Relaxed structures: P6/mmm LaGa2(10-11) on Fm-3m Th(110)

3 cells of LaGa2(10-11) on 4 of Th(110), with [2-1-1-3] along [1-1-2]; the film is strained by +0.0% and −4.3% in the plane and +1.7% along its normal. The learned potential PET-MAD placed the film on the substrate, for up to three pairs of terminations. DFT then relaxed up to 6 Å on each side of the interface, with the rest of the substrate held and the rest of the film rigid, and the same atoms of each slab alone.

The interface (30 Ga, 15 La and 28 Th atoms), relaxed in r2SCAN+rVV10:
73
Lattice="3.551 5.0219 0 -10.653 5.0219 0 0 0 38.4" pbc="T T F"
Th -10.631 5.04 6.857
Th -7.08 5.04 6.857
Th -3.529 5.04 6.857
Th 0.022 5.04 6.857
Th -5.31 2.518 8.461
Th -1.759 2.518 8.461
Th -8.861 7.54 8.461
Th -5.31 7.54 8.461
Th -10.644 5.023 10.186
Th -7.093 5.023 10.186
Th -3.542 5.023 10.186
Th 0.009 5.023 10.186
Th -5.327 2.511 11.872
Th -1.776 2.511 11.872
Th 1.776 2.511 11.872
Th -5.327 7.533 11.872
Th 0.018 0.048 13.555
Th -3.642 4.932 13.675
Th -0.008 5.039 13.678
Th -6.965 5.05 13.867
Th 1.682 2.569 15.088
Th -5.062 7.729 15.665
Th -1.814 6.833 15.768
Th -1.972 2.764 15.942
Th -10.441 5.199 16.933
Th -5.103 4.5 17.229
Th 0.49 4.764 17.394
Th -7.611 6.819 17.714
Ga -3.369 2.504 18.935
Ga 2.652 4.226 19.633
Ga -5.566 5.98 19.779
La -8.382 3.978 19.94
La -2.479 5.619 19.89
La -0.153 2.244 20.005
Ga -5.087 3.663 20.444
Ga 0.697 5.5 20.485
Ga -7.519 7.111 20.754
Ga -0.597 4.494 22.344
Ga -2.925 7.805 22.323
Ga -8.901 6.113 22.445
La -3.252 2.585 22.889
La 2.635 4.298 22.913
La -5.599 5.898 22.944
Ga -0.025 2.393 23.407
Ga -8.279 4.008 23.41
Ga -2.377 5.711 23.401
Ga -1.291 1.458 25.301
Ga -3.658 4.805 25.301
Ga -6.026 8.153 25.301
La -0.437 4.572 25.798
La -8.723 6.246 25.798
La -2.804 7.92 25.798
Ga -3.135 2.665 26.295
Ga 2.784 4.339 26.295
Ga -5.502 6.013 26.295
Ga 1.486 3.42 28.186
Ga -6.8 5.094 28.186
Ga -0.882 6.768 28.186
La -1.174 1.535 28.578
La -3.541 4.883 28.578
La -5.909 8.23 28.578
Ga -6.227 2.988 29.253
Ga -0.308 4.662 29.253
Ga -8.594 6.336 29.253
Ga -1.734 3.647 31.069
Ga -10.02 5.321 31.069
Ga -4.101 6.995 31.069
La 1.469 3.403 31.556
La -6.817 5.077 31.556
La -0.898 6.751 31.556
Ga -1.434 1.347 31.811
Ga -3.801 4.695 31.811
Ga -6.169 8.043 31.811

The strained slab of P6/mmm LaGa2(10-11) alone (30 Ga and 15 La atoms), relaxed in r2SCAN+rVV10:
45
Lattice="3.551 5.0219 0 -10.653 5.0219 0 0 0 25.6" pbc="T T F"
Ga -3.269 2.763 6.692
Ga 2.65 4.437 6.694
Ga -5.636 6.112 6.695
La -0.24 2.393 6.98
La -8.525 4.067 6.981
La -2.607 5.741 6.981
Ga -5.275 3.855 7.565
Ga 0.643 5.529 7.565
Ga -7.645 7.202 7.562
Ga -0.794 4.507 9.333
Ga -9.077 6.184 9.336
Ga -3.159 7.857 9.335
La -3.449 2.637 9.938
La 2.469 4.31 9.937
La -5.817 5.984 9.938
Ga -0.147 2.453 10.448
Ga -8.44 4.122 10.442
Ga -2.515 5.8 10.447
Ga -1.46 1.523 12.305
Ga -3.828 4.871 12.305
Ga -6.195 8.219 12.305
La -0.606 4.637 12.802
La -8.892 6.311 12.802
La -2.974 7.985 12.802
Ga -3.304 2.73 13.298
Ga 2.615 4.404 13.298
Ga -5.671 6.078 13.298
Ga 1.317 3.485 15.189
Ga -6.969 5.159 15.189
Ga -1.051 6.833 15.189
La -1.343 1.6 15.582
La -3.711 4.948 15.582
La -6.078 8.296 15.582
Ga -6.396 3.054 16.257
Ga -0.477 4.728 16.257
Ga -8.763 6.402 16.257
Ga -1.903 3.713 18.073
Ga -10.189 5.387 18.073
Ga -4.27 7.061 18.073
La 1.3 3.469 18.56
La -6.986 5.143 18.56
La -1.068 6.817 18.56
Ga -1.603 1.413 18.815
Ga -3.97 4.761 18.815
Ga -6.338 8.109 18.815
